Relaxed structures from a DFT study of the aqueous cleavage of the Ge-Ge bond of Ge(GeH3)F2-GeH3 (a cluster model of germanium) by HF2⁻; 3 further explicit waters

They can include metastable forms and fragments. Learned potentials proposed many of the starting structures.

The reactants' complex (4 F, 3 Ge, 13 H and 3 O atoms, charge -1, singlet), relaxed in B3LYP-D4 in a continuum of water:
23
pbc="F F F"
F 1.742 0.228 3.04
Ge 1.08 -0.053 1.349
F -0.634 0.281 1.856
Ge 1.371 -2.465 1.071
Ge 1.934 1.888 0.128
F -0.008 -0.421 -0.899
F 1.291 -1.139 -2.739
O -2.439 -1.606 -0.532
O -3.025 1.031 0.58
O -1.518 1.643 -1.693
H 2.236 -2.704 -0.175
H 2.076 -3.021 2.322
H -0.013 -3.108 0.904
H 0.764 2.847 -0.139
H 2.552 1.406 -1.192
H 3.001 2.58 0.995
H 0.745 -0.839 -1.951
H -1.523 -1.289 -0.69
H -2.866 -0.818 -0.141
H -2.261 0.826 1.151
H -2.598 1.366 -0.242
H -0.904 0.914 -1.437
H -1.001 2.453 -1.568

The products' complex (4 F, 3 Ge, 13 H and 3 O atoms, charge -1, singlet), relaxed in B3LYP-D4 in a continuum of water:
23
pbc="F F F"
F 0.932 0.217 -1.805
Ge 0.955 -1.541 -1.405
F 0.644 -2.428 -2.931
Ge 1.18 -2.563 0.801
Ge 1.636 1.623 1.173
F 2.772 -1.537 -1.833
F -0.948 -1.397 -1.236
O -2.271 -0.532 0.927
O -2.595 2.127 0.358
O -1.038 2.219 -1.968
H 0.422 -1.688 1.804
H 2.671 -2.661 1.148
H 0.539 -3.956 0.698
H 2.017 2.215 2.544
H 2.564 0.438 0.861
H 1.798 2.708 0.094
H -1.771 -0.865 0.146
H -1.651 -0.63 1.667
H 0.18 1.141 1.215
H -2.516 1.171 0.602
H -3.534 2.256 0.155
H -1.585 2.193 -1.151
H -0.4 1.49 -1.865

An intermediate (4 F, 3 Ge, 13 H and 3 O atoms, charge -1, singlet), relaxed in B3LYP-D4 in a continuum of water:
23
pbc="F F F"
F 1.291 -1.369 -1.13
Ge 0.676 -0.835 0.668
F 0.168 0.022 2.358
Ge 2.214 -2.345 1.815
Ge -1.666 -1.048 -0.008
F -1.615 3.102 -0.57
F 1.49 0.769 0.292
O 0.065 -0.073 -3.109
O -1.502 2.16 2.106
O 0.321 2.196 -1.662
H 2.713 -3.448 0.864
H 1.491 -2.984 3.015
H 3.414 -1.524 2.326
H -1.799 -2.213 -1.007
H -2.156 0.247 -0.675
H -2.527 -1.34 1.235
H -0.802 2.701 -1.067
H 0.513 -0.623 -2.419
H -0.84 -0.419 -3.152
H -0.891 1.393 2.158
H -1.511 2.424 1.167
H 0.832 1.773 -0.936
H 0.122 1.433 -2.271

An intermediate (4 F, 3 Ge, 13 H and 3 O atoms, charge -1, singlet), relaxed in B3LYP-D4 in a continuum of water:
23
pbc="F F F"
F -2.91 -2.531 -0.732
Ge -2.569 -0.702 -0.687
F -4.248 -0.405 -1.223
Ge -0.542 -0.781 -2.046
Ge 3.09 -0.645 0.709
F -2.467 1.227 -0.427
F -2.583 -0.805 1.117
O 1.649 2.065 -0.62
O -0.218 -0.01 2.353
O -0.425 2.042 0.848
H -0.285 0.618 -2.618
H 0.583 -1.219 -1.101
H -0.787 -1.814 -3.153
H 3.423 -1.973 -0.118
H 1.989 -1.381 1.628
H 4.268 -0.852 1.772
H 0.56 -0.534 2.064
H -0.285 1.246 1.492
H 2.18 1.285 -0.272
H -1.001 -0.495 2.023
H 1.406 1.811 -1.526
H 0.402 2.068 0.219
H -1.233 1.786 0.299

An intermediate (4 F, 3 Ge, 13 H and 3 O atoms, charge -1, singlet), relaxed in B3LYP-D4 in a continuum of water:
23
pbc="F F F"
F 3.378 1.581 -0.71
Ge 1.614 1.5 -0.174
F 1.088 1.729 -1.864
Ge 1.743 -0.595 1.079
Ge 0.272 -2.151 -2.32
F 1.768 3.105 0.597
F -2.635 -0.848 1.404
O -0.451 1.828 0.199
O -1.213 1.2 2.687
O -1.917 -0.204 -0.843
H 0.328 -1.136 1.277
H 2.63 -1.534 0.256
H 2.408 -0.217 2.411
H -0.013 -2.875 -3.717
H 1.686 -1.551 -2.755
H 0.88 -3.446 -1.609
H -2.359 -0.624 0.463
H -1.005 1.158 -0.28
H -0.693 1.699 1.161
H -1.776 0.449 2.407
H -1.822 1.828 3.106
H -2.644 -0.055 -1.471
H -1.265 -0.841 -1.307
